Relaxed structures: amorphous Zn55Ge30In15 oxide

A learned potential made each cell by melting and quenching, and DFT then relaxed it at 0 K.

A cell of the glass, with its volume free (Ge13In6O58Zn23), relaxed in r2SCAN+rVV10:
100
Lattice="10.9228 0 0 0 10.9228 0 0 0 10.9228" pbc="T T T"
Ge 1.282 5.822 0.048
Zn 9.554 6.767 0.11
Zn 3.358 10.179 0.23
Ge 5.492 7.644 0.322
O 7.12 8.332 0.311
Zn 0.642 1.053 0.386
Zn 6.395 4.474 0.435
O 10.644 5.05 0.361
O 1.868 2.613 0.546
O 4.233 0.966 0.595
O 9.15 10.331 1.262
O 2.416 5.583 1.359
Zn 3.93 4.403 1.707
O 9.056 7.578 1.776
Ge 7.968 9.06 1.766
O 4.808 7.487 1.947
O 3.283 9.988 2.149
O 6.504 10.153 2.084
O 0.147 1.283 2.249
O 5.747 4.936 2.272
Zn 3.944 1.021 2.589
Zn 3.053 6.912 2.621
Ge 9.818 0.149 2.746
Zn 1.47 2.697 2.658
Zn 10.617 7.664 2.841
Zn 4.906 9.208 2.805
O 3.422 2.958 2.896
O 1.556 7.803 3.314
Zn 1.771 9.732 3.336
O 10.71 9.694 3.436
O 8.442 0.993 3.528
O 5.579 1.156 3.611
O 8.083 9.26 3.707
Ge 6.901 10.846 3.787
O 7.976 4.868 3.898
Ge 6.273 5.247 3.907
O 10.561 6.004 4.048
O 2.603 0.293 4.302
O 3.138 5.907 4.447
O 1.315 3.163 4.585
O 5.646 9.63 4.612
O 6.029 6.802 4.731
In 3.254 3.851 4.858
O 5.418 4.129 4.992
Ge 9.321 5.22 4.957
Zn 1.261 6.599 4.986
Zn 5.841 2.305 5.117
Zn 7.121 8.303 5.321
O 10.381 0.455 5.411
Zn 9.914 9.475 5.387
In 1.3 1.319 5.591
Zn 4.304 6.922 5.617
In 4.11 10.659 5.641
O 7.018 0.866 5.704
O 9.68 3.678 5.732
In 8.899 1.753 5.752
O 0.475 8.28 5.937
O 3.927 1.915 6.041
O 3.371 8.613 6.015
O 9.023 6.307 6.345
O 8.344 9.207 6.437
O 1.336 5.581 6.776
Ge 1.782 8.933 6.83
O 1.968 10.668 6.991
Zn 0.262 3.888 7.106
O 3.502 4.09 7.259
O 0.977 2.195 7.45
O 4.825 10.588 7.585
Zn 6.572 0.471 7.672
Ge 4.162 2.515 7.703
O 4.085 6.549 7.654
O 8.651 1.779 7.889
O 7.248 4.924 7.927
Ge 2.652 5.534 7.921
O 5.859 2.36 7.967
Ge 8.846 5.663 7.99
O 6.295 7.96 7.97
In 4.362 8.703 8.282
O 2.114 8.317 8.442
O 9.996 4.483 8.529
Zn 5.901 6.131 8.501
In 8.15 8.805 8.452
Zn 1.548 0.816 8.624
Zn 7.394 3.154 8.8
O 10.115 9.984 8.842
Ge 9.204 0.584 9.116
O 3.246 1.888 9.063
O 8.963 7.003 9.162
O 7.598 10.712 9.218
O 2.147 5.215 9.547
Zn 0.732 9.001 9.742
O 10.081 1.642 10.207
Zn 9.767 3.6 10.35
O 1.639 10.669 10.269
O 5.658 6.115 10.432
O 4.353 8.695 10.369
O 7.852 3.651 10.563
Ge 3.49 2.348 10.795
O 4.544 3.718 10.887
O 0.62 7.474 10.905

A cell of the glass, with its volume free (Ge12In6O56Zn23), relaxed in r2SCAN+rVV10:
97
Lattice="10.6952 0 0 0 10.6952 0 0 0 10.6952" pbc="T T T"
Zn 2.375 3.23 0.221
O 10.322 10.413 0.199
O 7.364 10.47 0.239
Ge 8.822 9.496 0.485
O 3.607 7.122 0.694
In 1.536 6.297 0.762
O 9.281 2.566 0.854
O 7.957 4.928 1.232
Ge 3.273 0.162 1.363
O 3.396 1.919 1.494
O 1.156 4.236 1.45
O 10.126 6.29 1.603
O 5.301 4.63 1.696
Zn 9.87 4.238 1.836
O 4.66 9.951 1.917
Zn 4.524 7.983 2.118
O 9.202 9.032 2.124
Zn 0.169 10.291 2.104
Zn 8.243 1.814 2.277
Ge 6.7 5.533 2.29
O 6.312 7.251 2.33
O 1.456 7.562 2.622
O 2.019 10.45 2.578
O 6.457 1.62 2.7
In 4.817 2.879 2.812
Zn 1.672 4.025 3.236
Ge 10.631 6.846 3.197
O 9.658 0.613 3.358
Zn 5.741 10.633 3.396
O 9.14 3.227 3.645
O 3.464 4.325 3.739
Zn 2.402 8.782 3.751
O 1.203 2.301 3.974
O 0.328 5.31 4.038
O 7.177 5.475 3.996
Zn 8.77 9.518 3.992
O 4.135 8.13 4.171
Zn 2.472 0.935 4.391
O 4.37 1.29 4.395
Ge 10.204 1.987 4.372
O 9.872 7.844 4.404
O 6.817 9.367 4.37
In 6.137 7.325 4.592
O 5.526 3.49 4.994
Zn 7.699 3.85 4.981
O 1.738 9.966 5.164
Ge 4.136 4.546 5.375
Zn 1.134 5.126 5.706
Ge 5.555 1.735 5.815
O 7.339 1.946 5.763
O 4.814 6.099 5.767
O 8.735 9.814 5.966
O 10.216 1.793 6.081
Zn 3.546 7.589 6.136
Zn 10.569 7.882 6.18
O 5.538 0.01 6.337
O 1.667 6.922 6.386
Ge 6.998 9.7 6.362
O 2.783 4.313 6.464
O 6.509 7.996 6.611
O 8.397 4.35 6.793
Ge 1.88 10.018 6.914
Zn 9.575 0.157 7.32
O 2.162 0.997 7.326
O 4.824 2.517 7.261
Zn 8.283 2.445 7.406
O 0.442 4.477 7.497
O 3.196 9.04 7.51
O 0.304 9.426 7.525
O 9.629 6.917 7.581
Zn 0.71 2.428 7.721
Ge 9.503 5.193 7.835
O 7.47 10.248 8.123
In 2.186 5.719 8.181
Zn 6.027 7.16 8.265
O 9.691 1.659 8.505
O 4.073 6.613 8.492
Ge 5.432 2.453 8.901
O 7.137 2.674 9.028
Zn 10.452 8.12 8.985
Zn 2.914 0.937 9.128
O 5.063 0.768 9.428
O 5.492 8.717 9.537
Ge 6.357 10.21 9.482
O 9.309 4.949 9.555
O 1.398 7.392 9.6
In 3.384 8.36 9.585
O 1.472 2.129 9.653
O 6.537 5.948 9.66
O 4.466 3.368 9.968
O 2.519 4.989 10.085
O 8.844 8.146 10.069
Zn 10.4 1.579 10.303
Zn 8.096 3.595 10.363
In 4.647 5.443 10.367
Zn 8.244 6.371 10.498
O 2.782 10.223 10.487

A cell of the glass, with its volume free (Ge13In6O58Zn23), relaxed in r2SCAN+rVV10:
100
Lattice="10.8373 0 0 0 10.8373 0 0 0 10.8373" pbc="T T T"
O 6.582 7.871 0.072
O 0.213 9.845 0.158
O 3.51 2.13 0.322
O 8.167 9.982 0.368
Ge 4.991 3.128 0.552
In 2.957 5.892 0.646
O 7.72 4.934 0.83
O 4.756 4.811 0.971
Zn 6.584 0.456 1.128
Zn 7.955 3.077 1.068
O 3.931 7.598 1.262
Zn 0.257 2.238 1.6
O 6.165 2.307 1.564
O 4.486 0.062 1.887
O 1.583 0.809 1.872
Ge 3.221 1.282 1.936
O 1.604 5.18 2.012
O 9.152 2.013 2.145
Zn 5.572 7.64 2.075
Zn 0.659 9.995 2.092
O 9.731 7.184 2.172
Zn 8.331 5.883 2.326
In 8.487 8.917 2.268
O 6.793 10.131 2.672
O 3.546 2.682 2.913
O 1.674 8.576 2.895
In 0.699 6.735 2.999
O 7.134 7.325 3.047
O 9.943 10.037 3.176
O 0.405 2.945 3.439
Zn 2.077 3.978 3.51
Ge 5.239 10.49 3.477
Ge 9.537 2.663 3.736
O 8.551 4.206 3.692
O 4.855 8.765 3.895
O 3.097 6.858 4.07
Ge 2.999 8.659 4.079
O 3.216 10.573 4.055
Zn 4.739 2.772 4.501
O 5.634 0.969 4.554
O 0.56 5.55 4.702
O 3.444 4.365 4.903
Zn 6.631 7.711 4.935
Zn 10.211 10.691 4.923
O 9.171 1.558 5.036
Ge 7.738 4.629 5.231
O 6.163 3.904 5.368
Ge 3.788 5.985 5.423
O 3.141 1.896 5.623
O 7.978 6.325 5.578
O 2.32 8.949 5.739
Ge 2.751 0.064 5.765
O 1.012 0.384 5.925
O 5.223 6.754 6.014
O 6.999 9.41 6.018
Zn 5.976 0.28 6.345
O 9.798 9.277 6.275
Ge 1.009 5.467 6.35
O 8.799 3.976 6.508
O 2.612 6.2 6.798
Zn 0.704 8.472 6.786
Zn 8.651 2.033 6.855
O 1.168 3.813 6.937
O 4.107 10.664 6.922
Ge 2.686 2.855 7.003
Ge 8.31 9.122 7.167
O 6.742 1.787 7.355
Zn 5.966 3.67 7.429
O 0.06 6.577 7.355
O 4.026 3.82 7.56
In 8.796 5.801 7.656
Zn 0.719 0.657 7.809
Zn 5.854 7.094 7.84
O 8.017 7.665 8.088
O 9.895 1.462 8.222
O 6.778 5.298 8.231
O 2.289 1.738 8.328
O 0.822 9.571 8.39
Zn 3.344 5.346 8.505
O 8.142 10.149 8.644
O 5.613 8.864 8.679
Zn 4.274 10.45 8.795
Zn 6.724 1.66 9.279
O 9.739 4.957 9.305
Zn 9.786 3.105 9.415
O 4.557 6.435 9.435
Zn 0.486 5.873 9.575
O 5.732 3.31 9.803
O 2.103 4.707 9.872
Ge 6.955 9.345 9.873
Zn 1.99 2.744 9.987
Ge 1.425 9.069 9.963
O 5.897 0.05 10.112
In 9.618 0.341 10.112
O 3.079 9.651 10.081
O 8.322 2.01 10.296
In 6.333 5.556 10.304
O 1.485 7.333 10.283
Zn 4.422 8.195 10.32
O 0.247 2.146 10.56

A cell of the glass, with its volume free (Ge12In6O55Zn22), relaxed in r2SCAN+rVV10:
95
Lattice="10.6418 0 0 0 10.6418 0 0 0 10.6418" pbc="T T T"
O 9.404 1.152 0.025
O 3.815 0.678 0.073
O 9.312 8.896 0.16
Zn 6.217 5.141 0.28
Zn 0.693 6.181 0.447
O 1.596 4.456 0.728
Zn 8.801 6.984 0.749
O 6.286 0.108 0.921
O 6.117 2.874 0.865
Ge 3.557 7.769 0.948
Zn 7.249 9.139 0.951
Ge 9.921 10.389 0.991
O 4.578 6.385 1.057
Zn 7.691 1.503 1.197
Zn 3.478 4.802 1.181
O 1.002 10.261 1.3
O 1.891 7.391 1.383
O 9.904 5.853 1.777
Zn 4.622 0.09 1.91
O 3.756 9.054 2.138
O 6.83 5.019 2.188
Zn 1.014 3.765 2.344
O 7.662 7.835 2.278
O 8.746 10.444 2.268
O 4.119 1.769 2.725
Zn 5.539 3.379 2.711
O 8.372 2.577 2.755
Zn 8.901 4.449 2.786
In 1.738 8.946 2.993
O 1.119 2.008 3.094
O 3.935 4.651 3.074
Ge 6.943 6.502 3.153
Zn 10.457 6.47 3.64
Ge 2.707 1.667 3.776
O 0.17 4.558 3.834
O 10.537 8.388 3.839
O 5.454 6.991 3.885
Zn 8.742 9.352 3.875
Ge 3.948 6.096 4.128
O 8.304 5.941 4.159
O 2.511 7.128 4.188
O 2.619 10.567 4.262
Ge 7.88 2.125 4.398
O 6.22 2.765 4.47
O 8.197 0.478 4.891
Zn 0.322 2.954 4.892
O 2.804 2.958 4.971
O 4.767 9.118 5.229
O 8.967 3.2 5.348
O 7.618 8.415 5.278
Zn 4.678 3.512 5.395
O 4.157 5.383 5.695
Zn 1.589 7.222 5.922
Ge 3.454 10.045 5.934
In 8.527 6.644 6.143
O 3.927 1.035 6.34
O 0.726 1.705 6.266
Ge 6.159 8.743 6.252
O 1.871 9.21 6.312
O 10.58 6.384 6.366
Zn 0.559 10.535 6.673
Zn 8.172 0.259 6.859
In 2.473 2.464 7.124
Ge 8.425 3.536 7.067
O 7.586 5.037 7.057
Zn 5.588 1.711 7.247
O 7.49 2.079 7.225
O 5.817 7.358 7.282
O 6.44 10.152 7.297
O 4.462 3.321 7.355
O 2.638 6.98 7.665
In 4.029 5.347 7.807
O 3.859 9.632 7.799
O 9.718 10.441 7.879
Zn 0.309 5.272 7.988
O 8.281 7.679 7.962
O 9.815 3.486 8.141
O 2.038 4.347 8.063
Ge 2.691 8.506 8.48
In 9.976 8.476 8.846
Zn 10.147 1.642 8.869
Ge 6.801 6.985 8.854
O 1.489 1.683 9.086
O 1.287 9.369 9.068
O 5.746 1.425 9.152
O 5.493 5.725 9.175
In 5.351 10.033 9.321
O 0.126 6.618 9.357
Zn 1.928 3.413 9.803
O 6.474 8.438 9.904
O 3.688 8.483 9.987
O 7.752 6.084 10.127
Zn 1.96 0.229 10.306
O 3.849 3.556 10.321
Ge 4.859 2.142 10.467

A cell of the glass, with its volume free (Ge12In6O55Zn22), relaxed in r2SCAN+rVV10:
95
Lattice="10.6714 0 0 0 10.6714 0 0 0 10.6714" pbc="T T T"
O 2.113 7.665 0.331
O 8.926 3.436 0.53
Zn 4.211 9.629 0.483
Zn 4.937 2.547 0.581
O 1.122 3.363 0.642
O 10.346 6.114 0.567
Zn 6.66 7.396 0.708
Ge 7.303 4.106 0.82
O 4.862 7.877 0.978
Ge 2.5 4.301 1.117
O 8.98 10.652 1.306
Ge 0.906 6.973 1.415
Zn 9.896 1.901 1.532
O 6.509 2.683 1.843
O 3.778 3.51 2.005
O 8.012 7.654 2.113
O 1.937 5.672 2.153
Zn 9.323 9.06 2.282
O 6.898 5.11 2.359
O 3.186 9.557 2.436
Zn 3.72 7.762 2.506
O 0.4 8.081 2.644
O 0.829 0.761 2.842
Zn 5.106 4.474 3.094
Ge 8.062 6.254 3.132
O 9.192 2.19 3.357
O 9.595 5.515 3.373
O 4.22 6.283 3.531
Ge 2.163 10.501 3.495
Zn 7.132 2.286 3.652
Zn 2.468 5.627 4.088
O 9.297 9.347 4.212
O 3.279 0.888 4.342
In 10.106 0.571 4.473
In 9.978 3.819 4.476
O 1.533 4.069 4.695
O 7.233 6.635 4.651
Zn 5.377 7.413 4.653
O 6.005 9.219 4.737
Zn 0.139 8.102 4.772
O 5.842 1.695 4.997
O 5.319 4.231 4.996
O 1.314 9.82 4.969
Zn 2.388 2.395 5.079
Zn 4.898 0.032 5.255
O 1.576 6.876 5.307
O 8.007 3.316 5.459
Zn 6.915 5.025 5.728
In 7.835 9.131 5.721
O 0.36 2.063 5.77
O 8.545 0.538 5.987
O 10.015 5.026 6.201
O 4.198 7.459 6.189
Ge 5.225 2.923 6.267
O 9.459 7.846 6.398
Zn 1.15 4.689 6.59
Ge 7.971 2.023 6.734
O 3.518 2.536 6.699
Ge 2.591 7.119 6.745
Zn 2.148 10.172 6.755
Ge 9.252 6.278 7.142
O 4.08 10.307 7.063
O 7.546 5.89 7.322
O 6.395 2.092 7.479
O 6.77 9.242 7.548
Ge 0.219 2 7.567
O 5.137 4.34 7.556
O 2.453 5.599 7.605
Zn 4.944 8.565 7.594
O 1.945 8.42 7.705
O 9.236 2.515 7.902
O 1.11 0.592 8.019
O 1.028 3.43 8.32
In 3.328 3.845 8.501
Zn 4.216 0.6 8.715
O 9.979 6.043 8.72
In 6.251 5.471 8.907
O 5.01 7.152 8.941
O 8.41 0.24 9.117
Ge 7.065 9.786 9.188
Zn 1.562 8.915 9.545
O 3.626 2.168 9.795
O 5.611 10.46 9.913
In 10.387 4.339 9.993
O 2.852 10.284 10.013
Zn 1.862 1.291 10.134
Zn 9.216 7.267 10.092
O 7.68 8.455 10.124
O 10.394 8.973 10.092
O 6.003 3.856 10.291
O 3.167 5.003 10.315
Zn 3.723 6.869 10.27
Ge 9.621 10.528 10.342
O 10.664 1.275 10.417
O 7.587 5.787 10.558

A cell of the glass, with its volume free (Ge12In6O55Zn22), relaxed in r2SCAN+rVV10:
95
Lattice="10.6443 0 0 0 10.6443 0 0 0 10.6443" pbc="T T T"
Ge 6.438 6.208 0.133
Zn 7.159 9.192 0.077
Zn 6.692 1.767 0.246
O 2.806 8.271 0.159
Ge 10.077 7.783 0.28
O 0.338 9.295 0.436
O 7.796 3.275 0.486
Zn 3.664 1.123 0.656
Zn 3.52 4.252 0.713
O 1.976 5.486 0.673
O 5.183 5.281 0.934
O 0.768 2.583 1.325
O 7.769 6.291 1.32
O 9.216 0.749 1.505
O 2.472 0.311 1.814
O 3.91 2.753 1.884
O 10.354 7.147 1.894
In 1.945 7.173 1.939
O 7.637 9.186 2.008
In 8.23 4.436 2.105
O 6.456 1.109 2.158
Ge 10.231 1.857 2.38
Ge 7.896 0.181 2.56
Zn 5.509 2.576 2.948
Zn 5.246 5.655 2.934
O 4.619 9.302 2.89
Zn 2.373 2.176 2.998
In 8.36 7.503 3.067
O 9.273 3.061 3.239
O 3.313 5.956 3.203
Ge 3.059 10.09 3.182
O 6.468 4.157 3.345
O 1.936 8.722 3.377
O 0.528 1.174 3.715
O 6.249 7.133 3.713
O 8.822 5.644 3.901
O 1.736 3.729 4.037
O 8.57 0.348 4.151
O 3.29 0.765 4.334
Ge 5.314 8.491 4.286
Zn 10.433 10.056 4.441
Ge 2.588 5.146 4.646
O 9.457 8.376 4.586
Zn 0.344 2.76 5.004
In 7.95 4.034 4.964
O 1.421 6.377 5.204
Zn 2.117 8.202 5.34
O 6.387 9.448 5.315
Zn 10.127 6.064 5.366
O 6.805 2.318 5.525
O 4.089 8.144 5.526
Zn 7.312 0.461 5.649
O 3.767 4.647 5.813
O 1.2 9.837 5.813
O 9.858 4.087 5.913
Zn 2.423 0.814 6.089
Zn 8.386 8.452 6.185
O 0.736 1.802 6.695
O 7.075 4.554 6.763
O 9.714 7.061 7.024
Zn 5.394 8.708 6.995
O 8.726 10.377 7.06
Ge 6.53 2.856 7.235
O 6.98 7.663 7.302
O 3.564 1.508 7.426
Zn 0.263 10.501 7.404
Zn 10.243 3.145 7.525
O 6.332 0.946 7.632
Zn 6.094 5.922 7.601
In 3.528 4.372 7.871
Zn 0.774 7.212 7.874
O 8.207 2.523 8.124
O 1.708 5.525 8.125
O 5.31 3.392 8.349
Ge 4.706 0.682 8.422
O 1.26 8.984 8.41
O 4.503 9.555 8.441
Ge 8.385 0.706 8.522
O 4.459 6.209 8.499
Zn 8.472 7.023 8.485
O 10.127 0.85 8.982
O 10.439 3.85 9.404
O 7.335 5.601 9.352
Zn 8.431 4.006 9.522
Zn 4.181 7.814 9.496
O 2.431 3.578 9.694
O 2.296 0.474 9.831
Ge 1.173 5.062 9.762
O 0.018 6.53 9.784
O 7.541 0.247 9.962
In 0.897 2.004 9.992
O 8.672 8.2 10.005
Ge 1.737 9.466 10.038
O 5.021 1.221 10.078
O 5.848 7.828 10.525
